Relaxed structures: P-3m1 La2O3(0001) on Pm-3m PbTiO3(100)

6 cells of La2O3(0001) on 5 of PbTiO3(100), with [11-20] along [010]; the film is strained by +0.1% and −3.6% in the plane and +2.4% along its normal. The learned potential PET-MAD placed the film on the substrate, for up to three pairs of terminations. DFT then relaxed up to 6 Å on each side of the interface, with the rest of the substrate held and the rest of the film rigid, and the same atoms of each slab alone.

The interface (36 La, 129 O, 25 Pb and 25 Ti atoms), relaxed in r2SCAN+rVV10:
215
Lattice="3.9296 0 0 0 19.6479 0 0 0 50.4" pbc="T T F"
Pb 0.438 0.048 6.898
O 1.829 1.958 6.883
Pb 0.438 3.977 6.898
O 1.829 5.888 6.883
Pb 0.438 7.907 6.898
O 1.829 9.817 6.883
Pb 0.438 11.836 6.898
O 1.829 13.747 6.883
Pb 0.438 15.766 6.898
O 1.829 17.676 6.883
O 3.89 1.934 8.805
Ti 2.093 1.986 8.758
O 1.842 3.921 8.766
Ti 2.093 5.916 8.758
O 3.89 5.864 8.805
O 1.842 7.851 8.766
Ti 2.093 9.846 8.758
O 3.89 9.793 8.805
O 1.842 11.78 8.766
O 3.89 13.723 8.805
Ti 2.093 13.775 8.758
O 1.842 15.71 8.766
Ti 2.093 17.705 8.758
O 3.89 17.652 8.805
O 1.842 19.64 8.766
Pb 0.21 0.032 10.812
O 1.879 1.951 10.78
Pb 0.21 3.962 10.812
O 1.879 5.88 10.78
Pb 0.21 7.891 10.812
O 1.879 9.81 10.78
Pb 0.21 11.821 10.812
O 1.879 13.739 10.78
Pb 0.21 15.75 10.812
O 1.879 17.669 10.78
O 1.965 0 12.741
O 0 1.965 12.741
Ti 1.965 1.965 12.741
O 1.965 3.93 12.741
O 0 5.894 12.741
Ti 1.965 5.894 12.741
O 1.965 7.859 12.741
O 0 9.824 12.741
Ti 1.965 9.824 12.741
O 1.965 11.789 12.741
O 0 13.754 12.741
Ti 1.965 13.754 12.741
O 1.965 15.718 12.741
O 0 17.683 12.741
Ti 1.965 17.683 12.741
Pb 0 0 14.705
O 1.965 1.965 14.705
Pb 0 3.93 14.705
O 1.965 5.894 14.705
Pb 0 7.859 14.705
O 1.965 9.824 14.705
Pb 0 11.789 14.705
O 1.965 13.754 14.705
Pb 0 15.718 14.705
O 1.965 17.683 14.705
O 1.965 0 16.67
O 0 1.965 16.67
Ti 1.965 1.965 16.67
O 1.965 3.93 16.67
O 0 5.894 16.67
Ti 1.965 5.894 16.67
O 1.965 7.859 16.67
O 0 9.824 16.67
Ti 1.965 9.824 16.67
O 1.965 11.789 16.67
O 0 13.754 16.67
Ti 1.965 13.754 16.67
O 1.965 15.718 16.67
O 0 17.683 16.67
Ti 1.965 17.683 16.67
Pb 0 0 18.635
O 1.965 1.965 18.635
Pb 0 3.93 18.635
O 1.965 5.894 18.635
Pb 0 7.859 18.635
O 1.965 9.824 18.635
Pb 0 11.789 18.635
O 1.965 13.754 18.635
Pb 0 15.718 18.635
O 1.965 17.683 18.635
O 2.039 19.628 20.538
O 0.024 1.938 20.567
Ti 1.883 1.941 20.593
O 2.005 3.932 20.626
O 0.04 5.923 20.607
Ti 1.895 5.861 20.639
O 2.013 7.896 20.571
Ti 1.933 9.721 20.627
O 0.044 9.909 20.636
O 2.022 11.843 20.645
Ti 1.91 13.707 20.575
O 0.032 13.827 20.594
O 2.036 15.765 20.561
O 0.032 17.696 20.604
Ti 1.89 17.68 20.564
Pb 3.777 15.717 22.401
O 2.014 1.78 22.508
Pb 3.843 11.6 22.521
O 2.009 13.973 22.536
Pb 3.698 19.641 22.502
Pb 3.79 3.811 22.585
O 2.033 6.018 22.576
O 2.053 9.901 22.643
O 2.032 17.699 22.594
Pb 3.848 7.606 22.86
O 1.931 3.813 24.126
Ti 1.896 13.853 24.42
O 0.039 5.786 24.487
O 2.005 12.009 24.475
Ti 1.852 17.673 24.53
Ti 1.843 1.862 24.574
O 3.889 1.968 24.609
Ti 1.884 5.585 24.631
Ti 2.007 9.755 24.616
O 0.003 13.972 24.623
O 1.977 19.627 24.609
O 2.041 7.943 24.729
O 2.005 15.818 24.698
O 0.008 17.736 24.721
O 0.089 10.025 24.76
La 3.926 12.239 26.342
O 1.859 1.871 26.443
O 2.051 4.919 26.373
O 2.103 10.388 26.492
O 1.975 13.796 26.466
O 2.026 17.76 26.541
La 3.529 15.786 26.645
La 3.895 19.397 26.641
La 3.925 3.377 27.065
O 0.246 7.274 27.313
La 0.177 9.409 27.442
La 2.203 6.415 28.072
O 0.224 11.66 28.703
O 2.832 15.443 28.737
O 0.244 18.729 28.742
O 2.982 2.325 28.854
O 0.301 4.997 28.855
O 2.238 8.731 28.998
La 2.459 17.437 30.193
La 2.32 10.942 30.305
La 0.421 14.209 30.274
La 0.444 0.966 30.354
La 2.483 4.093 30.467
La 0.376 7.657 30.536
O 2.346 6.473 30.947
O 2.409 13.147 30.986
O 0.485 16.378 30.997
O 0.361 9.817 31.104
O 2.432 19.616 31.061
O 0.506 3.175 31.212
O 0.442 1.009 32.869
O 2.407 4.283 32.869
O 0.442 7.558 32.869
O 2.407 10.833 32.869
O 0.442 14.107 32.869
O 2.407 17.382 32.869
La 0.443 3.236 33.554
La 2.408 6.511 33.554
La 0.443 9.785 33.554
La 2.408 13.06 33.554
La 0.443 16.335 33.554
La 2.408 19.609 33.554
O 2.406 2.116 35.093
O 0.442 5.39 35.093
O 2.406 8.665 35.093
O 0.442 11.94 35.093
O 2.406 15.214 35.093
O 0.442 18.489 35.093
La 0.444 0.997 36.629
La 2.409 4.271 36.629
La 0.444 7.546 36.629
La 2.409 10.82 36.629
La 0.444 14.095 36.629
La 2.409 17.37 36.629
O 0.444 3.224 37.316
O 2.409 6.499 37.316
O 0.444 9.773 37.316
O 2.409 13.048 37.316
O 0.444 16.323 37.316
O 2.409 19.597 37.316
O 0.444 0.985 39.083
O 2.409 4.259 39.083
O 0.444 7.534 39.083
O 2.409 10.809 39.083
O 0.444 14.083 39.083
O 2.409 17.358 39.083
La 0.441 3.207 39.782
La 2.406 6.482 39.782
La 0.441 9.756 39.782
La 2.406 13.031 39.782
La 0.441 16.306 39.782
La 2.406 19.58 39.782
O 2.411 2.074 41.313
O 0.446 5.348 41.313
O 2.411 8.623 41.313
O 0.446 11.898 41.313
O 2.411 15.172 41.313
O 0.446 18.447 41.313
La 0.443 0.906 42.879
La 2.408 4.18 42.879
La 0.443 7.455 42.879
La 2.408 10.729 42.879
La 0.443 14.004 42.879
La 2.408 17.279 42.879
O 0.446 3.124 43.55
O 2.41 6.399 43.55
O 0.446 9.673 43.55
O 2.41 12.948 43.55
O 0.446 16.222 43.55
O 2.41 19.497 43.55

The strained slab of P-3m1 La2O3(0001) alone (36 La and 54 O atoms), relaxed in r2SCAN+rVV10:
90
Lattice="3.9296 0 0 0 19.6479 0 0 0 30.24" pbc="T T F"
O 0.457 1.12 6.689
O 2.42 4.395 6.686
O 0.455 7.67 6.689
O 2.421 10.945 6.688
O 0.457 14.219 6.687
O 2.423 17.494 6.687
La 2.421 0.069 7.343
La 0.454 3.345 7.341
La 2.42 6.619 7.343
La 0.456 9.893 7.343
La 2.421 13.169 7.342
La 0.458 16.443 7.342
O 2.424 2.175 8.891
O 0.456 5.448 8.889
O 2.421 8.724 8.89
O 0.457 11.998 8.891
O 2.422 15.273 8.889
O 0.46 18.547 8.889
La 0.456 1.034 10.419
La 2.421 4.308 10.419
La 0.456 7.583 10.42
La 2.421 10.858 10.419
La 0.456 14.132 10.419
La 2.421 17.407 10.42
O 0.457 3.259 11.109
O 2.421 6.533 11.108
O 0.456 9.808 11.108
O 2.421 13.083 11.108
O 0.457 16.357 11.108
O 2.422 19.632 11.108
O 0.456 1.016 12.898
O 2.421 4.291 12.898
O 0.456 7.566 12.898
O 2.421 10.841 12.898
O 0.456 14.115 12.898
O 2.421 17.39 12.898
La 0.458 3.244 13.583
La 2.422 6.519 13.583
La 0.458 9.793 13.583
La 2.422 13.068 13.583
La 0.458 16.343 13.583
La 2.422 19.617 13.583
O 2.421 2.124 15.122
O 0.456 5.398 15.122
O 2.421 8.673 15.122
O 0.456 11.948 15.122
O 2.421 15.222 15.122
O 0.456 18.497 15.122
La 0.458 1.004 16.657
La 2.423 4.279 16.657
La 0.458 7.554 16.657
La 2.423 10.828 16.657
La 0.458 14.103 16.657
La 2.423 17.378 16.657
O 0.459 3.232 17.345
O 2.423 6.507 17.345
O 0.459 9.781 17.345
O 2.423 13.056 17.345
O 0.459 16.331 17.345
O 2.423 19.605 17.345
O 0.458 0.992 19.111
O 2.423 4.267 19.111
O 0.458 7.542 19.111
O 2.423 10.816 19.111
O 0.458 14.091 19.111
O 2.423 17.366 19.111
La 0.455 3.215 19.811
La 2.42 6.49 19.811
La 0.455 9.764 19.811
La 2.42 13.039 19.811
La 0.455 16.314 19.811
La 2.42 19.588 19.811
O 2.425 2.082 21.341
O 0.46 5.356 21.341
O 2.425 8.631 21.341
O 0.46 11.905 21.341
O 2.425 15.18 21.341
O 0.46 18.455 21.341
La 0.457 0.913 22.907
La 2.422 4.188 22.907
La 0.457 7.463 22.907
La 2.422 10.737 22.907
La 0.457 14.012 22.907
La 2.422 17.287 22.907
O 0.46 3.132 23.579
O 2.425 6.406 23.579
O 0.46 9.681 23.579
O 2.425 12.956 23.579
O 0.46 16.23 23.579
O 2.425 19.505 23.579

The interface (36 La, 129 O, 25 Pb and 25 Ti atoms), relaxed in r2SCAN+rVV10:
215
Lattice="3.9296 0 0 0 19.6479 0 0 0 50.4" pbc="T T F"
O 2.028 0.051 6.656
O 0.057 2.022 6.652
O 2.028 3.98 6.656
O 0.057 5.951 6.652
O 2.028 7.91 6.656
O 0.057 9.881 6.652
O 2.028 11.839 6.656
O 0.057 13.81 6.652
O 2.028 15.769 6.656
O 0.057 17.74 6.652
Ti 1.885 1.895 6.796
Ti 1.885 5.824 6.796
Ti 1.885 9.754 6.796
Ti 1.885 13.684 6.796
Ti 1.885 17.613 6.796
Pb 3.807 3.828 8.488
Pb 3.807 7.758 8.488
Pb 3.807 11.688 8.488
Pb 3.807 15.617 8.488
Pb 3.807 19.547 8.488
O 2.018 2.011 8.621
O 2.018 5.941 8.621
O 2.018 9.871 8.621
O 2.018 13.8 8.621
O 2.018 17.73 8.621
O 2.021 0.035 10.621
Ti 1.895 1.903 10.641
O 0.043 2.012 10.619
O 2.021 3.965 10.621
Ti 1.895 5.833 10.641
O 0.043 5.941 10.619
O 2.021 7.894 10.621
Ti 1.895 9.762 10.641
O 0.043 9.871 10.619
O 2.021 11.824 10.621
Ti 1.895 13.692 10.641
O 0.043 13.801 10.619
O 2.021 15.754 10.621
Ti 1.895 17.621 10.641
O 0.043 17.73 10.619
Pb 0 0 12.562
O 1.965 1.965 12.562
Pb 0 3.93 12.562
O 1.965 5.894 12.562
Pb 0 7.859 12.562
O 1.965 9.824 12.562
Pb 0 11.789 12.562
O 1.965 13.754 12.562
Pb 0 15.718 12.562
O 1.965 17.683 12.562
O 1.965 0 14.527
O 0 1.965 14.527
Ti 1.965 1.965 14.527
O 1.965 3.93 14.527
O 0 5.894 14.527
Ti 1.965 5.894 14.527
O 1.965 7.859 14.527
O 0 9.824 14.527
Ti 1.965 9.824 14.527
O 1.965 11.789 14.527
O 0 13.754 14.527
Ti 1.965 13.754 14.527
O 1.965 15.718 14.527
O 0 17.683 14.527
Ti 1.965 17.683 14.527
Pb 0 0 16.491
O 1.965 1.965 16.491
Pb 0 3.93 16.491
O 1.965 5.894 16.491
Pb 0 7.859 16.491
O 1.965 9.824 16.491
Pb 0 11.789 16.491
O 1.965 13.754 16.491
Pb 0 15.718 16.491
O 1.965 17.683 16.491
O 1.965 0 18.456
O 0 1.965 18.456
Ti 1.965 1.965 18.456
O 1.965 3.93 18.456
O 0 5.894 18.456
Ti 1.965 5.894 18.456
O 1.965 7.859 18.456
O 0 9.824 18.456
Ti 1.965 9.824 18.456
O 1.965 11.789 18.456
O 0 13.754 18.456
Ti 1.965 13.754 18.456
O 1.965 15.718 18.456
O 0 17.683 18.456
Ti 1.965 17.683 18.456
O 2.031 2.01 20.376
Pb 3.788 3.822 20.381
Pb 3.8 8 20.435
O 2.032 9.745 20.404
O 2.012 13.895 20.395
Pb 3.833 15.554 20.369
O 2.007 17.692 20.449
Pb 3.778 19.616 20.362
O 2.024 5.927 20.5
Pb 3.803 11.644 20.469
O 2.019 11.824 22.242
O 0.024 2.03 22.308
O 0.026 13.802 22.331
O 2.033 19.644 22.313
Ti 1.858 1.884 22.414
O 2.093 3.948 22.428
Ti 1.908 5.854 22.381
O 0.044 9.859 22.384
Ti 1.87 13.692 22.403
Ti 1.859 17.663 22.356
O 2.049 15.777 22.503
O 0.036 17.729 22.471
O 0.065 5.935 22.561
O 2.073 7.847 22.649
Ti 1.928 9.789 22.64
O 2.05 1.91 24.247
Pb 3.852 11.885 24.245
Pb 3.778 19.495 24.236
Pb 3.517 3.714 24.275
O 2.072 13.713 24.282
Pb 3.77 7.366 24.418
O 2.012 10.209 24.376
Pb 3.367 15.702 24.351
O 2.122 5.762 24.513
O 2.106 17.828 24.502
O 0.174 12.492 26.794
O 2.257 15.735 26.804
O 0.123 19.182 26.76
O 2.287 2.852 26.925
O 0.134 6.171 26.851
O 2.189 9.221 27.181
La 2.086 18.018 27.204
La 2.101 5.097 27.329
La 2.14 11.463 27.505
La 0.322 1.772 27.55
La 0.3 14.715 27.568
La 0.219 8.255 27.825
O 2.115 0.55 28.994
O 2.164 13.589 29.021
O 0.318 16.861 28.955
O 0.312 3.814 29.078
O 2.156 6.989 29.128
O 0.229 10.457 29.13
La 0.243 19.041 30.505
La 2.197 2.672 30.562
La 0.235 5.882 30.582
La 2.188 9.239 30.629
La 0.222 12.494 30.601
La 2.198 15.8 30.558
O 0.232 1.596 31.239
O 0.224 8.173 31.232
O 0.235 14.741 31.239
O 2.202 17.998 31.239
O 2.2 4.866 31.314
O 2.188 11.449 31.308
O 2.196 2.651 33.056
O 0.231 5.925 33.056
O 2.196 9.2 33.056
O 0.231 12.475 33.056
O 2.196 15.749 33.056
O 0.231 19.024 33.056
La 0.233 1.603 33.74
La 2.197 4.878 33.74
La 0.233 8.153 33.74
La 2.197 11.428 33.74
La 0.233 14.702 33.74
La 2.197 17.977 33.74
O 2.196 0.483 35.279
O 0.231 3.758 35.279
O 2.196 7.032 35.279
O 0.231 10.307 35.279
O 2.196 13.582 35.279
O 0.231 16.856 35.279
La 2.198 2.639 36.815
La 0.233 5.913 36.815
La 2.198 9.188 36.815
La 0.233 12.463 36.815
La 2.198 15.737 36.815
La 0.233 19.012 36.815
O 0.234 1.591 37.502
O 2.198 4.866 37.502
O 0.234 8.141 37.502
O 2.198 11.415 37.502
O 0.234 14.69 37.502
O 2.198 17.965 37.502
O 2.198 2.627 39.269
O 0.233 5.901 39.269
O 2.198 9.176 39.269
O 0.233 12.451 39.269
O 2.198 15.725 39.269
O 0.233 19 39.269
La 0.23 1.575 39.968
La 2.195 4.849 39.968
La 0.23 8.124 39.968
La 2.195 11.398 39.968
La 0.23 14.673 39.968
La 2.195 17.948 39.968
O 2.2 0.441 41.499
O 0.235 3.716 41.499
O 2.2 6.99 41.499
O 0.235 10.265 41.499
O 2.2 13.54 41.499
O 0.235 16.814 41.499
La 2.197 2.548 43.065
La 0.232 5.822 43.065
La 2.197 9.097 43.065
La 0.232 12.372 43.065
La 2.197 15.646 43.065
La 0.232 18.921 43.065
O 0.235 1.491 43.737
O 2.2 4.766 43.737
O 0.235 8.04 43.737
O 2.2 11.315 43.737
O 0.235 14.59 43.737
O 2.2 17.864 43.737
